Relaxed structures: Al on InGaAs2(001)

The contact is strained to fit the semiconductor's face, in one or more orientations, and the learned potential PET-MAD chose the terminations. DFT then relaxed each cell, with the semiconductor's middle held.

A periodic cell with two interfaces (Al50As43Ga20In16), relaxed in r2SCAN:
129
Lattice="4.1541 4.1541 0 -8.3083 8.3083 0 0.6858 -2.1094 42.1353" pbc="T T T"
Ga 0 0 0
Ga -4.154 4.154 0
Ga 0 4.154 0
Ga -4.154 8.308 0
As -2.077 4.154 1.363
As 2.077 4.154 1.363
As -6.231 8.308 1.363
As -2.077 8.308 1.363
In -2.077 2.077 2.96
In 2.077 2.077 2.96
In -6.231 6.231 2.96
In -2.077 6.231 2.96
As 0 2.077 4.557
As -4.154 6.231 4.557
As 0 6.231 4.557
As -4.154 10.385 4.557
Ga 0 0 5.92
Ga -4.154 4.154 5.92
Ga 0 4.154 5.92
Ga -4.154 8.308 5.92
As 2.079 4.149 7.273
As -2.077 4.165 7.291
As -6.224 8.296 7.288
As -2.079 8.308 7.284
In -2.054 2.07 8.864
In 2.086 2.074 8.871
In -6.214 6.217 8.896
In -2.089 6.247 8.9
As 0.018 2.055 10.472
As -4.156 6.226 10.531
As 0.02 6.22 10.454
As -4.15 10.41 10.48
Al 0.023 4.142 11.792
Ga -4.203 8.356 11.845
Ga 0.016 0 11.876
Ga -4.087 4.101 11.86
As -2.085 8.266 13.147
As 2.053 4.188 13.189
As -1.966 4.066 13.256
As -6.248 8.396 13.325
Al -6.071 6.192 14.481
Al -2.065 6.201 14.533
Al -1.999 1.981 14.745
Al 1.958 2.26 14.725
As -4.088 10.318 15.707
As 0.027 6.876 15.88
Al -4.133 5.248 16.105
Al -0.85 1.128 16.992
Ga 1.146 3.142 17.057
Al -1.802 5.817 17.226
Al -6.258 6.564 17.23
Al -4.295 8.435 17.23
Al 0.847 5.621 18.268
Al 1.509 0.744 18.411
Al 3.598 2.809 18.36
Al -1.201 3.472 18.401
Al -1.901 8.293 18.498
Al -4.021 6.16 18.667
Al -0.9 1.03 19.874
Al 1.199 3.099 19.851
Al -3.638 3.763 19.869
Al -1.546 5.894 19.913
Al -6.473 6.619 19.937
Al -4.376 8.711 19.913
Al -1.206 3.465 21.247
Al 1.489 0.681 21.309
Al 3.601 2.774 21.299
Al 0.856 5.51 21.307
Al -1.969 8.33 21.319
Al -4.009 6.26 21.402
Al -0.91 1.038 22.716
Al 1.194 3.044 22.719
Al -3.66 3.818 22.658
Al -1.585 5.941 22.723
Al -6.444 6.596 22.8
Al -4.398 8.681 22.753
Al -1.284 3.544 24.082
Al 1.382 0.624 24.197
Al 3.594 2.787 24.185
Al 0.814 5.545 24.153
Al -3.956 6.16 24.195
Al -1.894 8.344 24.181
Al 1.043 3.165 25.44
Al -4.237 8.52 25.433
Al -3.612 3.77 25.491
Al -1.018 1.331 25.551
Al -1.552 6.009 25.594
Al -6.238 6.525 25.661
As 2.947 2.135 26.671
Al -1.314 3.828 27.175
Al -1.606 8.357 27.185
Al -5.705 8.185 27.712
Al 2.8 4.327 27.821
As -3.522 4.092 28.645
As 0.583 4.13 28.891
As -3.494 8.227 28.881
As 0.659 0.004 29.175
Ga -3.444 6.105 30.185
Ga 0.59 6.264 30.194
Ga 0.684 2.139 30.409
Ga -3.482 10.279 30.36
As -1.476 2.08 31.626
As -5.505 6.161 31.622
As -1.425 6.199 31.625
As 2.765 2.058 31.73
In -1.41 4.135 33.246
In -5.551 8.236 33.249
In -1.401 8.264 33.245
In 2.759 4.175 33.264
As 0.672 4.124 34.849
As 0.685 -0.03 34.854
As -3.48 4.122 34.853
As -3.473 8.273 34.851
Ga 0.686 2.045 36.215
Ga -3.468 6.199 36.215
Ga 0.686 6.199 36.215
Ga -3.468 10.353 36.215
As -1.391 2.045 37.578
As 2.763 2.045 37.578
As -5.545 6.199 37.578
As -1.391 6.199 37.578
In -1.391 4.122 39.175
In 2.763 4.122 39.175
In -5.545 8.276 39.175
In -1.391 8.276 39.175
As 0.686 -0.032 40.773
As -3.468 4.122 40.773
As 0.686 4.122 40.773
As -3.468 8.276 40.773

A periodic cell with two interfaces (Al60As53Ga25In20), relaxed in r2SCAN:
158
Lattice="4.1541 4.1541 0 -12.4624 8.3083 0 2.5959 -0.8288 41.1906" pbc="T T T"
Ga 0 0 0
Ga -4.154 4.154 0
Ga 0 4.154 0
Ga -8.308 8.308 0
Ga -4.154 8.308 0
As -2.077 4.154 1.363
As 2.077 4.154 1.363
As -10.385 8.308 1.363
As -6.231 8.308 1.363
As -2.077 8.308 1.363
In -2.077 2.077 2.96
In 2.077 2.077 2.96
In -6.231 6.231 2.96
In -2.077 6.231 2.96
In -6.231 10.385 2.96
As 0 2.077 4.557
As -8.308 6.231 4.557
As -4.154 6.231 4.557
As 0 6.231 4.557
As -8.308 10.385 4.557
Ga -4.154 4.154 5.92
Ga 0 4.154 5.92
Ga 4.154 4.154 5.92
Ga -8.308 8.308 5.92
Ga -4.154 8.308 5.92
As 2.079 4.148 7.286
As -2.075 4.15 7.288
As -10.376 8.309 7.292
As -6.241 8.316 7.292
As -2.082 8.307 7.286
In -2.082 2.069 8.89
In 2.092 2.077 8.902
In -6.295 6.232 8.885
In -2.051 6.23 8.891
In -6.224 10.391 8.904
As -4.185 6.239 10.423
As 0.003 2.067 10.486
As 0.015 6.212 10.514
As -8.291 10.438 10.515
As -8.334 6.215 10.562
Ga -4.141 4.205 11.794
Ga 0.003 4.104 11.889
Ga 4.085 4.2 11.923
Ga -4.144 8.226 11.884
Ga -8.378 8.36 11.851
As -2.11 4.197 13.22
As -2.018 8.187 13.206
As 2.046 4.199 13.331
As -6.314 8.148 13.325
As -10.402 8.551 13.272
Al -2.49 2.159 14.589
Al -6.57 6.019 14.64
Al -1.72 6.192 14.699
Al 2.318 2.204 14.858
Al -7.487 9.575 15.213
Al -9.516 7.502 15.289
Al -4.741 9.022 15.286
As -4.181 6.236 15.543
As -0.225 2.471 15.636
Al 0.426 6.031 17.006
Al 3.832 2.53 17.338
Al 1.77 0.451 17.431
Al -1.622 3.946 17.361
Al -4.387 4.503 17.371
Al -7.16 5.322 17.419
Al -2.218 6.682 17.382
Al -7.898 8.008 17.406
Al -5.891 10.12 17.449
Al 1.226 3.296 17.495
Al 3.183 5.154 17.476
Al -5.164 7.456 17.512
Al -2.089 2.265 19.595
Al -2.795 5.05 19.646
Al -5.547 5.709 19.632
Al -0.653 7.054 19.648
Al -3.46 7.799 19.646
Al 0.671 1.564 19.699
Al -0.018 4.342 19.673
Al -8.371 6.399 19.699
Al -6.323 8.544 19.743
Al -9.063 9.18 19.703
Al 2.768 3.622 19.791
Al -6.966 11.259 19.753
Al -0.462 2.691 21.939
Al -3.195 3.405 21.908
Al -1.135 5.453 21.89
Al -3.934 6.164 21.945
Al -6.777 6.87 21.864
Al -1.851 8.219 21.886
Al -4.691 8.948 21.945
Al 2.266 2.026 22.043
Al 1.612 4.784 21.98
Al -9.513 7.568 22.023
Al 4.357 4.108 22.053
Al -7.484 9.639 22.059
Al -2.212 6.572 24.14
Al -5.329 7.284 24.132
Al -2.999 9.376 24.063
Al -1.607 3.822 24.205
Al -4.355 4.448 24.183
Al 0.436 5.911 24.221
Al 1.143 3.201 24.343
Al 3.172 5.201 24.318
Al -5.916 10.058 24.275
Al 1.76 0.424 24.365
Al 3.846 2.471 24.403
Al -8 7.828 24.425
As -3.65 7.661 25.873
Al 0.561 1.766 26.596
Al 0.533 4.674 26.597
Al -3.649 5.282 26.615
Al -7.814 5.989 26.623
Al -7.815 9.357 26.568
As -1.536 5.286 27.931
As 2.604 5.372 27.888
As 2.593 1.26 27.976
As -5.732 5.453 27.983
As -5.739 9.645 27.955
Ga -1.602 3.257 29.349
Ga 2.657 3.34 29.345
Ga -1.586 7.455 29.294
Ga -9.931 7.525 29.383
Ga -5.657 7.532 29.35
As -3.675 3.303 30.694
As 0.523 3.312 30.669
As -7.788 7.5 30.676
As -3.612 7.48 30.719
As 4.664 3.341 30.779
In 0.517 1.286 32.329
In -3.644 5.384 32.297
In 0.501 5.377 32.289
In -7.788 9.539 32.32
In -3.619 9.582 32.29
As 2.598 1.249 33.919
As -5.712 5.405 33.909
As -1.566 5.397 33.904
As 2.579 5.406 33.906
As -5.699 9.556 33.903
Ga -1.558 3.325 35.271
Ga 2.596 3.325 35.271
Ga -9.867 7.48 35.271
Ga -5.712 7.48 35.271
Ga -1.558 7.48 35.271
As -3.635 3.325 36.633
As 0.519 3.325 36.633
As 4.673 3.325 36.633
As -7.789 7.48 36.633
As -3.635 7.48 36.633
In 0.519 1.248 38.231
In -3.635 5.402 38.231
In 0.519 5.402 38.231
In -7.79 9.557 38.231
In -3.635 9.557 38.231
As 2.596 1.248 39.828
As -5.712 5.402 39.828
As -1.558 5.402 39.828
As 2.596 5.402 39.828
As -5.712 9.557 39.828

A periodic cell with two interfaces (Al53As41Ga20In16), relaxed in r2SCAN:
130
Lattice="8.3083 0 0 0 8.3083 0 -2.0886 -0.6347 41.8588" pbc="T T T"
Ga 0 0 0
Ga 4.154 0 0
Ga 0 4.154 0
Ga 4.154 4.154 0
As 2.077 0 1.363
As 6.231 0 1.363
As 2.077 4.154 1.363
As 6.231 4.154 1.363
In 2.077 2.077 2.96
In 6.231 2.077 2.96
In 2.077 6.231 2.96
In 6.231 6.231 2.96
As 0 2.077 4.557
As 4.154 2.077 4.557
As 0 6.231 4.557
As 4.154 6.231 4.557
Ga 0 0 5.92
Ga 4.154 0 5.92
Ga 0 4.154 5.92
Ga 4.154 4.154 5.92
As 2.067 -0.014 7.287
As 6.243 -0.014 7.287
As 2.066 4.149 7.286
As 6.244 4.148 7.286
In 2.049 2.066 8.88
In 6.265 2.065 8.88
In 2.054 6.219 8.899
In 6.257 6.219 8.898
As 4.157 2.054 10.411
As 4.156 6.206 10.447
As 0.004 2.053 10.533
As 0.002 6.21 10.55
Ga 4.156 -0.007 11.777
Ga 4.158 4.107 11.784
Ga 0.003 -0.017 11.933
Ga 0.005 4.12 11.927
As 2.158 0.008 13.263
As 6.16 0.007 13.262
As 2.148 4.079 13.264
As 6.173 4.08 13.263
Al 2.683 6.194 14.491
Al 5.621 6.195 14.485
Al 2.692 2.043 14.716
Al 5.616 2.041 14.711
Al 4.147 3.453 16.742
Al 4.147 6.206 16.749
Al 4.152 0.645 16.759
Al 1.357 0.704 16.766
Al 6.931 0.708 16.782
Al 1.359 3.431 16.759
Al 6.946 3.433 16.764
Al 1.352 6.212 16.798
Al 6.928 6.21 16.824
Al -0.01 2.066 18.817
Al 2.748 2.066 18.828
Al 5.531 2.055 18.83
Al 2.741 4.833 18.826
Al 5.537 4.834 18.83
Al 2.736 7.598 18.814
Al 5.541 7.599 18.829
Al -0.012 4.833 18.855
Al -0.013 7.607 18.873
Al 1.379 0.701 20.803
Al 4.134 0.698 20.756
Al 6.895 0.697 20.815
Al 1.381 3.451 20.771
Al 4.139 3.457 20.769
Al 6.898 3.45 20.771
Al 1.364 6.207 20.823
Al 4.141 6.222 20.756
Al 6.921 6.21 20.837
Al 2.739 7.63 22.744
Al -0.005 2.115 22.817
Al 2.752 2.115 22.761
Al 5.51 2.099 22.786
Al -0.009 4.806 22.825
Al 2.758 4.834 22.761
Al 5.505 4.832 22.785
Al -0.02 7.604 22.84
Al 5.52 7.628 22.763
Al 4.071 0.754 24.748
Al 4.084 6.23 24.753
Al 1.349 0.764 24.892
Al 6.94 0.775 24.88
Al 6.932 6.234 24.869
Al 1.35 6.263 24.892
Al 1.753 3.508 25.023
Al 6.564 3.506 25.029
As 4.156 3.544 26.013
Al 5.417 7.679 26.596
Al -0.007 2.127 26.94
Al -0.008 4.939 26.948
Al 4.098 1.536 27.449
Al 4.096 5.539 27.477
As 1.919 1.48 28.585
As 6.337 1.492 28.588
As 1.916 5.591 28.595
As 6.336 5.584 28.593
Ga 2.054 3.533 30.011
Ga 1.977 7.69 29.956
Ga 6.29 7.693 29.988
Ga 6.259 3.533 30.062
As 4.128 7.686 31.276
As 0.014 3.528 31.429
As 4.144 3.528 31.366
As -0.012 7.685 31.421
In 4.141 1.424 32.935
In 4.141 5.633 32.932
In -0.01 1.452 33.007
In -0.01 5.605 33.005
As 2.083 1.439 34.575
As 6.202 1.44 34.572
As 2.083 5.603 34.574
As 6.202 5.602 34.57
Ga 2.066 3.519 35.939
Ga 6.22 3.519 35.939
Ga 2.066 7.674 35.939
Ga 6.22 7.674 35.939
As -0.011 3.519 37.301
As 4.143 3.519 37.301
As -0.011 7.674 37.301
As 4.143 7.674 37.301
In -0.011 1.442 38.899
In 4.143 1.442 38.899
In -0.011 5.597 38.899
In 4.143 5.597 38.899
As 2.066 1.442 40.496
As 6.22 1.442 40.496
As 2.066 5.597 40.496
As 6.22 5.597 40.496

A periodic cell with two interfaces (Al48As42Ga20In16), relaxed in r2SCAN:
126
Lattice="8.3083 0 0 0 8.3083 0 3.5397 -2.0924 41.7263" pbc="T T T"
Ga 0 0 0
Ga 4.154 0 0
Ga 0 4.154 0
Ga 4.154 4.154 0
As 2.077 0 1.363
As 6.231 0 1.363
As 2.077 4.154 1.363
As 6.231 4.154 1.363
In 2.077 2.077 2.96
In 6.231 2.077 2.96
In 2.077 6.231 2.96
In 6.231 6.231 2.96
As 4.154 2.077 4.557
As 8.308 2.077 4.557
As 4.154 6.231 4.557
As 8.308 6.231 4.557
Ga 4.154 0 5.92
Ga 8.308 0 5.92
Ga 4.154 4.154 5.92
Ga 8.308 4.154 5.92
As 2.078 -0.001 7.283
As 6.232 -0.005 7.283
As 2.078 4.149 7.283
As 6.232 4.153 7.283
In 2.08 2.074 8.888
In 6.232 2.074 8.88
In 2.078 6.228 8.88
In 6.234 6.228 8.888
As 4.161 2.072 10.48
As 8.306 2.072 10.475
As 4.152 6.226 10.476
As 8.315 6.226 10.48
Ga 4.16 -0.007 11.843
Ga 8.315 -0.003 11.843
Ga 8.315 4.147 11.843
Ga 4.16 4.151 11.843
As 2.083 0 13.239
As 6.237 -0.01 13.238
As 2.083 4.144 13.239
As 6.237 4.155 13.238
Al 2.083 2.073 14.732
Al 6.22 2.073 14.693
Al 2.066 6.227 14.693
Al 6.237 6.227 14.732
Al 4.153 2.073 16.526
Al 8.298 2.073 16.501
Al 4.144 6.227 16.501
Al 8.307 6.227 16.526
Al 2.066 -0.046 16.622
Al 6.22 0.039 16.623
Al 6.22 4.108 16.622
Al 2.066 4.192 16.623
Al 4.141 -0.026 18.486
Al 8.296 0.02 18.485
Al 2.021 2.074 18.528
Al 8.295 4.128 18.486
Al 4.142 4.174 18.485
Al 6.175 6.229 18.528
Al 6.227 2.074 18.595
Al 2.073 6.228 18.595
Al 6.221 -0.054 20.446
Al 2.067 0.049 20.447
Al 4.118 2.074 20.434
Al 2.067 4.1 20.446
Al 6.221 4.203 20.447
Al 8.272 6.229 20.434
Al 8.366 2.074 20.538
Al 4.211 6.228 20.538
Al 6.197 2.076 22.228
Al 2.043 6.23 22.228
Al 4.138 0.025 22.408
Al 8.291 -0.028 22.409
Al 4.137 4.126 22.409
Al 8.292 4.179 22.408
Al 2.111 2.075 22.647
Al 6.266 6.229 22.647
Al 10.24 -0.277 24.284
Al 6.087 0.272 24.284
Al 8.165 2.077 24.307
Al 6.085 3.877 24.284
Al 10.241 4.426 24.284
Al 4.011 6.232 24.307
Al 2.462 2.071 25.514
Al 6.616 6.226 25.514
As 4.971 2.069 25.867
As 9.125 6.223 25.867
Al 5.613 -0.066 27.085
Al 9.769 0.049 27.086
Al 9.767 4.088 27.085
Al 5.615 4.203 27.086
As 3.537 -0.079 28.478
As 7.691 0.061 28.477
As 7.691 4.075 28.478
As 3.537 4.215 28.478
Ga 3.549 2.067 29.81
Ga 7.703 6.222 29.81
Ga 7.67 2.067 29.93
Ga 3.516 6.221 29.93
As 5.584 2.066 31.25
As 9.791 2.066 31.224
As 5.637 6.22 31.224
As 9.738 6.22 31.25
In 5.613 -0.02 32.835
In 9.768 -0.003 32.835
In 9.768 4.134 32.835
In 5.614 4.151 32.835
As 3.537 -0.018 34.438
As 7.691 -0.01 34.438
As 3.537 4.144 34.438
As 7.691 4.136 34.438
Ga 3.54 2.062 35.806
Ga 7.694 2.062 35.806
Ga 3.54 6.216 35.806
Ga 7.694 6.216 35.806
As 5.617 2.062 37.169
As 9.771 2.062 37.169
As 5.617 6.216 37.169
As 9.771 6.216 37.169
In 5.617 -0.015 38.766
In 9.771 -0.015 38.766
In 5.617 4.139 38.766
In 9.771 4.139 38.766
As 3.54 -0.015 40.364
As 7.694 -0.015 40.364
As 3.54 4.139 40.364
As 7.694 4.139 40.364
